Relaxed structures from a DFT study of SiH4 adsorbed on aminated monoclinic HfO2(001), with 3.8 bridging NH2 and 3.8 bridging OH per nm²

They can include metastable forms and reference structures, such as a clean host or a free molecule. Learned potentials proposed many of the starting structures, and made any amorphous part.

A slab (H28Hf32N8O64Si), relaxed in r2SCAN+rVV10 with the first 40 atoms held:
133
Lattice="10.179 0 0 0 10.3684 0 0 0 29" pbc="T T F"
H 4.284 1.05 5.001
H 9.373 1.047 5
H 4.287 6.232 5
H 9.374 6.232 5.001
H 3.098 2.048 5.49
H 8.188 2.046 5.488
H 3.101 7.231 5.486
H 8.187 7.23 5.488
N 3.767 1.36 5.815
N 8.857 1.359 5.814
N 3.769 6.543 5.813
N 8.856 6.543 5.814
O 4.429 3.962 6.258
O 9.518 3.962 6.258
O 4.428 9.146 6.258
O 9.518 9.146 6.258
H 0.518 0.019 6.366
H 5.608 0.019 6.365
H 0.519 5.203 6.365
H 5.607 5.203 6.369
O 1.145 0.739 6.639
O 6.234 0.739 6.64
O 1.146 5.925 6.638
O 6.234 5.923 6.642
Hf 2.993 4.974 7.156
Hf 8.082 4.974 7.157
Hf 2.992 10.159 7.157
Hf 8.082 10.158 7.157
Hf 5.071 2.413 7.383
Hf 10.161 2.412 7.382
Hf 5.071 7.597 7.383
Hf 10.16 7.596 7.383
O 1.775 3.385 7.637
O 6.864 3.384 7.637
O 1.775 8.568 7.637
O 6.864 8.569 7.637
O 3.574 1.24 8.471
O 8.664 1.239 8.471
O 3.574 6.424 8.47
O 8.663 6.423 8.471
O 4.038 3.897 8.774
O 9.128 3.897 8.774
O 4.039 9.082 8.774
O 9.127 9.081 8.776
O 0.783 1.689 9.327
O 5.872 1.689 9.328
O 0.782 6.873 9.327
O 5.872 6.874 9.328
Hf 2.464 2.775 9.656
Hf 7.553 2.776 9.657
Hf 2.464 7.96 9.656
Hf 7.552 7.961 9.658
Hf 4.699 0.222 10.111
Hf 9.787 0.223 10.11
Hf 4.697 5.407 10.11
Hf 9.786 5.407 10.11
O 1.319 4.298 10.368
O 6.408 4.298 10.37
O 1.321 9.485 10.367
O 6.41 9.483 10.373
O 3.128 1.333 11.048
O 8.217 1.333 11.048
O 3.128 6.517 11.045
O 8.216 6.518 11.048
O 3.624 3.839 11.331
O 8.713 3.84 11.331
O 3.626 9.023 11.33
O 8.714 9.025 11.336
O 0.341 0.87 12.012
O 5.43 0.87 12.018
O 0.338 6.053 12.013
O 5.431 6.055 12.013
Hf 2.055 4.95 12.266
Hf 7.146 4.949 12.27
Hf 2.056 10.131 12.268
Hf 7.149 10.136 12.275
Hf 4.284 2.401 12.722
Hf 9.376 2.4 12.721
Hf 4.292 7.588 12.72
Hf 9.376 7.586 12.723
O 0.891 3.47 13.035
O 5.976 3.47 13.036
O 0.898 8.641 13.023
O 5.987 8.651 13.037
O 2.704 1.276 13.615
O 7.799 1.28 13.616
O 2.715 6.461 13.608
O 7.796 6.463 13.613
O 3.184 3.939 13.9
O 8.274 3.94 13.9
O 3.191 9.125 13.898
O 8.282 9.129 13.914
O 10.051 1.817 14.742
O 10.056 6.992 14.748
O 4.951 1.821 14.756
O 4.965 7.002 14.755
Hf 1.677 2.757 14.984
Hf 6.761 2.759 14.985
Hf 1.683 7.931 14.976
Hf 6.77 7.946 14.991
Hf 3.748 0.21 15.229
Hf 8.841 0.223 15.246
Hf 3.753 5.395 15.225
Hf 8.839 5.396 15.227
O 0.521 4.445 15.698
O 5.613 4.455 15.698
O 0.529 9.62 15.661
O 5.611 9.638 15.69
H 1.144 5.164 15.988
H 6.236 5.173 15.992
H 1.147 10.336 15.964
H 6.232 10.363 15.976
O 2.303 1.217 16.146
O 7.374 1.22 16.133
O 2.314 6.399 16.136
O 7.41 6.414 16.143
N 2.983 3.817 16.555
N 8.068 3.82 16.555
N 2.986 8.995 16.55
N 8.073 9.014 16.576
H 3.649 3.126 16.881
H 8.735 3.125 16.87
H 3.656 8.303 16.865
H 8.728 8.313 16.9
H 9.832 1.332 17.427
H 2.465 4.128 17.369
H 7.548 4.117 17.373
H 2.461 9.283 17.367
H 7.541 9.315 17.385
Si 0.405 1.213 18.703
H 1.142 10.301 18.741
H 1.322 2.364 18.845
H 9.588 1.233 19.803

A slab (H28Hf32N8O64Si), relaxed in r2SCAN+rVV10 with the first 40 atoms held:
133
Lattice="10.179 0 0 0 10.3684 0 0 0 29" pbc="T T F"
H 4.284 1.05 5.001
H 9.373 1.047 5
H 4.287 6.232 5
H 9.374 6.232 5.001
H 3.098 2.048 5.49
H 8.188 2.046 5.488
H 3.101 7.231 5.486
H 8.187 7.23 5.488
N 3.767 1.36 5.815
N 8.857 1.359 5.814
N 3.769 6.543 5.813
N 8.856 6.543 5.814
O 4.429 3.962 6.258
O 9.518 3.962 6.258
O 4.428 9.146 6.258
O 9.518 9.146 6.258
H 0.518 0.019 6.366
H 5.608 0.019 6.365
H 0.519 5.203 6.365
H 5.607 5.203 6.369
O 1.145 0.739 6.639
O 6.234 0.739 6.64
O 1.146 5.925 6.638
O 6.234 5.923 6.642
Hf 2.993 4.974 7.156
Hf 8.082 4.974 7.157
Hf 2.992 10.159 7.157
Hf 8.082 10.158 7.157
Hf 5.071 2.413 7.383
Hf 10.161 2.412 7.382
Hf 5.071 7.597 7.383
Hf 10.16 7.596 7.383
O 1.775 3.385 7.637
O 6.864 3.384 7.637
O 1.775 8.568 7.637
O 6.864 8.569 7.637
O 3.574 1.24 8.471
O 8.664 1.239 8.471
O 3.574 6.424 8.47
O 8.663 6.423 8.471
O 4.038 3.897 8.774
O 9.128 3.897 8.774
O 4.039 9.082 8.774
O 9.127 9.081 8.776
O 0.783 1.69 9.327
O 5.872 1.689 9.328
O 0.782 6.874 9.327
O 5.871 6.875 9.328
Hf 2.464 2.775 9.656
Hf 7.553 2.776 9.657
Hf 2.464 7.96 9.656
Hf 7.552 7.961 9.658
Hf 4.699 0.222 10.111
Hf 9.787 0.223 10.11
Hf 4.697 5.407 10.11
Hf 9.786 5.407 10.11
O 1.319 4.299 10.368
O 6.408 4.298 10.37
O 1.321 9.485 10.367
O 6.41 9.484 10.372
O 3.128 1.333 11.048
O 8.217 1.333 11.048
O 3.128 6.517 11.045
O 8.216 6.518 11.047
O 3.623 3.839 11.331
O 8.713 3.84 11.33
O 3.626 9.023 11.33
O 8.714 9.025 11.335
O 0.341 0.87 12.012
O 5.43 0.869 12.017
O 0.338 6.053 12.013
O 5.43 6.055 12.013
Hf 2.056 4.95 12.266
Hf 7.146 4.949 12.269
Hf 2.056 10.132 12.268
Hf 7.149 10.136 12.274
Hf 4.284 2.401 12.722
Hf 9.376 2.401 12.721
Hf 4.292 7.588 12.72
Hf 9.376 7.586 12.723
O 0.891 3.47 13.035
O 5.976 3.47 13.035
O 0.899 8.641 13.023
O 5.987 8.651 13.036
O 2.704 1.277 13.615
O 7.799 1.28 13.615
O 2.714 6.461 13.608
O 7.797 6.463 13.613
O 3.184 3.939 13.9
O 8.275 3.94 13.9
O 3.191 9.125 13.898
O 8.282 9.129 13.914
O 10.051 1.818 14.742
O 10.056 6.993 14.748
O 4.951 1.821 14.756
O 4.965 7.002 14.755
Hf 1.677 2.758 14.984
Hf 6.761 2.759 14.984
Hf 1.684 7.932 14.976
Hf 6.77 7.947 14.991
Hf 3.748 0.21 15.229
Hf 8.841 0.223 15.245
Hf 3.753 5.395 15.224
Hf 8.839 5.396 15.226
O 0.521 4.445 15.698
O 5.614 4.455 15.696
O 0.529 9.621 15.661
O 5.61 9.638 15.689
H 1.144 5.163 15.99
H 6.236 5.172 15.99
H 1.147 10.337 15.963
H 6.232 10.363 15.976
O 2.303 1.217 16.146
O 7.374 1.221 16.133
O 2.315 6.4 16.136
O 7.41 6.414 16.142
N 2.984 3.817 16.554
N 8.067 3.82 16.554
N 2.986 8.996 16.551
N 8.073 9.014 16.575
H 3.649 3.125 16.878
H 8.734 3.126 16.87
H 3.655 8.303 16.866
H 8.729 8.314 16.899
H 9.834 1.333 17.425
H 2.466 4.127 17.368
H 7.547 4.118 17.372
H 2.461 9.285 17.367
H 7.542 9.315 17.384
Si 0.406 1.218 18.701
H 1.156 10.313 18.737
H 1.31 2.379 18.848
H 9.587 1.225 19.8

A slab (H28Hf32N8O64Si), relaxed in r2SCAN+rVV10 with the first 40 atoms held:
133
Lattice="10.179 0 0 0 10.3684 0 0 0 29" pbc="T T F"
H 4.284 1.05 5.001
H 9.373 1.047 5
H 4.287 6.232 5
H 9.374 6.232 5.001
H 3.098 2.048 5.49
H 8.188 2.046 5.488
H 3.101 7.231 5.486
H 8.187 7.23 5.488
N 3.767 1.36 5.815
N 8.857 1.359 5.814
N 3.769 6.543 5.813
N 8.856 6.543 5.814
O 4.429 3.962 6.258
O 9.518 3.962 6.258
O 4.428 9.146 6.258
O 9.518 9.146 6.258
H 0.518 0.019 6.366
H 5.608 0.019 6.365
H 0.519 5.203 6.365
H 5.607 5.203 6.369
O 1.145 0.739 6.639
O 6.234 0.739 6.64
O 1.146 5.925 6.638
O 6.234 5.923 6.642
Hf 2.993 4.974 7.156
Hf 8.082 4.974 7.157
Hf 2.992 10.159 7.157
Hf 8.082 10.158 7.157
Hf 5.071 2.413 7.383
Hf 10.161 2.412 7.382
Hf 5.071 7.597 7.383
Hf 10.16 7.596 7.383
O 1.775 3.385 7.637
O 6.864 3.384 7.637
O 1.775 8.568 7.637
O 6.864 8.569 7.637
O 3.574 1.24 8.471
O 8.664 1.239 8.471
O 3.574 6.424 8.47
O 8.663 6.423 8.471
O 4.038 3.897 8.774
O 9.128 3.897 8.774
O 4.039 9.082 8.774
O 9.127 9.081 8.776
O 0.783 1.69 9.327
O 5.872 1.69 9.328
O 0.782 6.874 9.327
O 5.871 6.875 9.328
Hf 2.464 2.776 9.656
Hf 7.553 2.776 9.657
Hf 2.464 7.96 9.656
Hf 7.552 7.961 9.658
Hf 4.699 0.223 10.111
Hf 9.787 0.223 10.11
Hf 4.697 5.407 10.11
Hf 9.786 5.407 10.11
O 1.319 4.299 10.368
O 6.408 4.298 10.37
O 1.321 9.485 10.367
O 6.41 9.484 10.373
O 3.128 1.333 11.048
O 8.217 1.333 11.048
O 3.128 6.517 11.045
O 8.216 6.518 11.047
O 3.623 3.839 11.331
O 8.713 3.84 11.331
O 3.626 9.024 11.33
O 8.714 9.025 11.335
O 0.341 0.87 12.012
O 5.43 0.87 12.018
O 0.339 6.053 12.013
O 5.43 6.055 12.013
Hf 7.146 4.95 12.269
Hf 2.056 4.95 12.266
Hf 2.056 10.132 12.268
Hf 7.149 10.136 12.274
Hf 4.284 2.401 12.722
Hf 9.376 2.401 12.721
Hf 4.292 7.588 12.72
Hf 9.376 7.586 12.723
O 0.891 3.471 13.035
O 5.976 3.47 13.036
O 0.899 8.642 13.024
O 5.988 8.651 13.036
O 2.704 1.277 13.615
O 7.799 1.28 13.615
O 2.715 6.462 13.608
O 7.797 6.463 13.613
O 3.184 3.94 13.9
O 8.275 3.941 13.9
O 3.191 9.125 13.898
O 8.282 9.13 13.914
O 10.051 1.818 14.742
O 10.056 6.993 14.748
O 4.951 1.821 14.756
O 4.965 7.002 14.755
Hf 1.677 2.758 14.984
Hf 6.761 2.76 14.984
Hf 1.684 7.933 14.977
Hf 6.77 7.947 14.991
Hf 3.747 0.211 15.229
Hf 8.841 0.223 15.245
Hf 3.753 5.396 15.225
Hf 8.839 5.397 15.227
O 0.521 4.446 15.698
O 5.614 4.455 15.697
O 0.529 9.621 15.662
O 5.611 9.638 15.688
H 1.145 5.164 15.989
H 6.235 5.173 15.991
H 1.147 10.338 15.964
H 6.232 10.363 15.975
O 2.303 1.218 16.147
O 7.375 1.221 16.133
O 2.315 6.4 16.136
O 7.41 6.415 16.142
N 2.984 3.817 16.554
N 8.068 3.82 16.555
N 2.986 8.997 16.551
N 8.073 9.015 16.575
H 3.649 3.125 16.878
H 8.734 3.126 16.871
H 3.655 8.304 16.866
H 8.729 8.315 16.899
H 9.831 1.333 17.429
H 2.466 4.126 17.369
H 7.547 4.118 17.372
H 2.461 9.286 17.368
H 7.542 9.316 17.384
Si 0.398 1.222 18.709
H 1.151 10.319 18.748
H 1.299 2.385 18.858
H 9.575 1.228 19.802

A slab (H28Hf32N8O64Si), relaxed in r2SCAN+rVV10 with the first 40 atoms held:
133
Lattice="10.179 0 0 0 10.3684 0 0 0 29" pbc="T T F"
H 4.284 1.05 5.001
H 9.373 1.047 5
H 4.287 6.232 5
H 9.374 6.232 5.001
H 3.098 2.048 5.49
H 8.188 2.046 5.488
H 3.101 7.231 5.486
H 8.187 7.23 5.488
N 3.767 1.36 5.815
N 8.857 1.359 5.814
N 3.769 6.543 5.813
N 8.856 6.543 5.814
O 4.429 3.962 6.258
O 9.518 3.962 6.258
O 4.428 9.146 6.258
O 9.518 9.146 6.258
H 0.518 0.019 6.366
H 5.608 0.019 6.365
H 0.519 5.203 6.365
H 5.607 5.203 6.369
O 1.145 0.739 6.639
O 6.234 0.739 6.64
O 1.146 5.925 6.638
O 6.234 5.923 6.642
Hf 2.993 4.974 7.156
Hf 8.082 4.974 7.157
Hf 2.992 10.159 7.157
Hf 8.082 10.158 7.157
Hf 5.071 2.413 7.383
Hf 10.161 2.412 7.382
Hf 5.071 7.597 7.383
Hf 10.16 7.596 7.383
O 1.775 3.385 7.637
O 6.864 3.384 7.637
O 1.775 8.568 7.637
O 6.864 8.569 7.637
O 3.574 1.24 8.471
O 8.664 1.239 8.471
O 3.574 6.424 8.47
O 8.663 6.423 8.471
O 4.038 3.897 8.774
O 9.128 3.897 8.774
O 4.037 9.082 8.776
O 9.129 9.081 8.774
O 0.783 1.689 9.327
O 5.871 1.69 9.328
O 0.782 6.873 9.327
O 5.871 6.875 9.328
Hf 2.464 2.776 9.657
Hf 7.554 2.775 9.656
Hf 2.463 7.961 9.658
Hf 7.553 7.96 9.657
Hf 4.698 0.223 10.11
Hf 9.789 0.222 10.111
Hf 4.697 5.408 10.11
Hf 9.787 5.407 10.11
O 1.319 4.298 10.37
O 6.409 4.299 10.368
O 1.32 9.483 10.373
O 6.411 9.485 10.367
O 3.127 1.333 11.048
O 8.218 1.333 11.048
O 3.127 6.518 11.047
O 8.218 6.517 11.046
O 3.623 3.84 11.33
O 8.713 3.839 11.331
O 3.625 9.025 11.335
O 8.716 9.024 11.331
O 0.341 0.87 12.017
O 5.43 0.869 12.013
O 0.341 6.055 12.013
O 5.428 6.053 12.013
Hf 2.057 4.949 12.269
Hf 7.145 4.95 12.266
Hf 2.059 10.135 12.274
Hf 7.145 10.132 12.268
Hf 4.287 2.401 12.72
Hf 9.374 2.401 12.722
Hf 4.287 7.586 12.723
Hf 9.381 7.588 12.72
O 0.887 3.47 13.036
O 5.981 3.47 13.034
O 5.988 8.641 13.023
O 0.898 8.651 13.037
O 2.709 1.28 13.615
O 7.793 1.277 13.615
O 2.707 6.463 13.613
O 7.804 6.461 13.608
O 3.185 3.94 13.9
O 8.274 3.939 13.9
O 3.193 9.129 13.914
O 8.28 9.125 13.899
O 4.962 1.818 14.742
O 4.966 6.993 14.749
O 10.041 1.821 14.756
O 10.054 7.002 14.755
Hf 1.672 2.759 14.985
Hf 6.766 2.758 14.984
Hf 1.681 7.946 14.991
Hf 6.773 7.932 14.977
Hf 3.752 0.223 15.245
Hf 8.837 0.21 15.229
Hf 3.749 5.396 15.227
Hf 8.843 5.395 15.225
O 5.611 4.445 15.697
O 0.524 4.455 15.697
O 0.521 9.638 15.69
O 5.619 9.621 15.661
H 1.147 5.173 15.99
H 6.234 5.164 15.989
H 6.237 10.338 15.964
H 1.143 10.362 15.977
O 2.286 1.221 16.133
O 7.393 1.218 16.147
O 2.32 6.414 16.142
O 7.404 6.4 16.136
N 2.978 3.82 16.555
N 8.073 3.817 16.554
N 2.984 9.014 16.574
N 8.075 8.996 16.551
H 3.645 3.125 16.871
H 8.738 3.124 16.879
H 3.64 8.314 16.899
H 8.744 8.304 16.866
H 4.749 1.342 17.432
H 2.458 4.117 17.372
H 7.555 4.126 17.369
H 2.453 9.315 17.384
H 7.55 9.286 17.368
Si 5.504 1.227 18.706
H 6.245 10.316 18.742
H 6.418 2.381 18.844
H 4.513 1.245 19.809

A slab (H28Hf32N8O64Si), relaxed in r2SCAN+rVV10 with the first 40 atoms held:
133
Lattice="10.179 0 0 0 10.3684 0 0 0 29" pbc="T T F"
H 4.284 1.05 5.001
H 9.373 1.047 5
H 4.287 6.232 5
H 9.374 6.232 5.001
H 3.098 2.048 5.49
H 8.188 2.046 5.488
H 3.101 7.231 5.486
H 8.187 7.23 5.488
N 3.767 1.36 5.815
N 8.857 1.359 5.814
N 3.769 6.543 5.813
N 8.856 6.543 5.814
O 4.429 3.962 6.258
O 9.518 3.962 6.258
O 4.428 9.146 6.258
O 9.518 9.146 6.258
H 0.518 0.019 6.366
H 5.608 0.019 6.365
H 0.519 5.203 6.365
H 5.607 5.203 6.369
O 1.145 0.739 6.639
O 6.234 0.739 6.64
O 1.146 5.925 6.638
O 6.234 5.923 6.642
Hf 2.993 4.974 7.156
Hf 8.082 4.974 7.157
Hf 2.992 10.159 7.157
Hf 8.082 10.158 7.157
Hf 5.071 2.413 7.383
Hf 10.161 2.412 7.382
Hf 5.071 7.597 7.383
Hf 10.16 7.596 7.383
O 1.775 3.385 7.637
O 6.864 3.384 7.637
O 1.775 8.568 7.637
O 6.864 8.569 7.637
O 3.574 1.24 8.471
O 8.664 1.239 8.471
O 3.574 6.424 8.47
O 8.663 6.423 8.471
O 4.037 3.9 8.775
O 9.132 3.897 8.772
O 4.038 9.081 8.77
O 9.128 9.079 8.771
O 0.782 1.69 9.324
O 5.87 1.696 9.331
O 0.786 6.87 9.328
O 5.865 6.88 9.336
Hf 2.46 2.781 9.656
Hf 7.554 2.779 9.655
Hf 2.468 7.957 9.657
Hf 7.554 7.958 9.653
Hf 4.699 0.221 10.105
Hf 9.782 0.223 10.103
Hf 4.695 5.407 10.116
Hf 9.798 5.402 10.114
O 1.326 4.301 10.383
O 6.413 4.313 10.354
O 1.316 9.478 10.359
O 6.414 9.488 10.357
O 3.126 1.334 11.036
O 8.215 1.332 11.043
O 8.222 6.515 11.047
O 3.117 6.516 11.08
O 3.626 3.846 11.33
O 8.716 3.838 11.322
O 3.625 9.013 11.318
O 8.71 9.021 11.325
O 0.344 0.87 11.997
O 5.416 0.852 12.015
O 5.42 6.039 12.026
O 0.347 6.055 12.024
Hf 2.064 10.141 12.239
Hf 7.146 4.943 12.263
Hf 2.071 4.953 12.302
Hf 7.136 10.126 12.263
Hf 4.293 2.419 12.712
Hf 9.379 2.394 12.71
Hf 4.28 7.575 12.74
Hf 9.356 7.574 12.709
O 6.016 3.427 12.988
O 0.903 3.458 13.018
O 5.974 8.639 13.021
O 0.87 8.668 13.036
O 2.717 1.279 13.584
O 7.802 1.264 13.6
O 7.788 6.454 13.607
O 2.681 6.463 13.715
O 3.221 3.944 13.91
O 8.288 3.933 13.888
O 3.169 9.132 13.859
O 8.269 9.112 13.896
O 4.971 1.821 14.74
O 10.053 1.795 14.724
O 10.042 6.994 14.737
O 4.946 7.028 14.753
Hf 1.688 2.735 14.949
Hf 1.626 7.993 14.933
Hf 6.791 2.734 14.96
Hf 6.769 7.938 14.995
Hf 3.761 0.216 15.179
Hf 8.843 0.2 15.22
Hf 8.827 5.387 15.223
Hf 3.803 5.409 15.333
O 5.65 4.444 15.577
O 0.495 4.397 15.662
O 0.535 9.642 15.689
O 5.619 9.64 15.679
H 1.171 0 15.971
H 1.084 5.093 16.029
H 6.233 5.147 15.97
H 6.24 10.355 15.982
O 2.303 1.168 16.098
O 7.412 1.211 16.129
O 7.401 6.404 16.131
O 2.151 6.4 16.262
N 2.964 3.722 16.493
N 8.052 3.813 16.549
N 3.016 8.963 16.466
N 8.079 8.998 16.556
H 3.706 3.059 16.697
H 3.816 8.391 16.725
H 8.72 3.132 16.891
H 8.742 8.307 16.891
H 4.14 5.987 17.213
H 2.581 9.265 17.331
H 2.53 3.906 17.392
H 7.519 4.123 17.354
H 7.563 9.312 17.37
Si 2.544 6.554 17.936
H 1.214 7.212 18.275
H 2.437 5.263 18.665
H 3.457 7.474 18.668
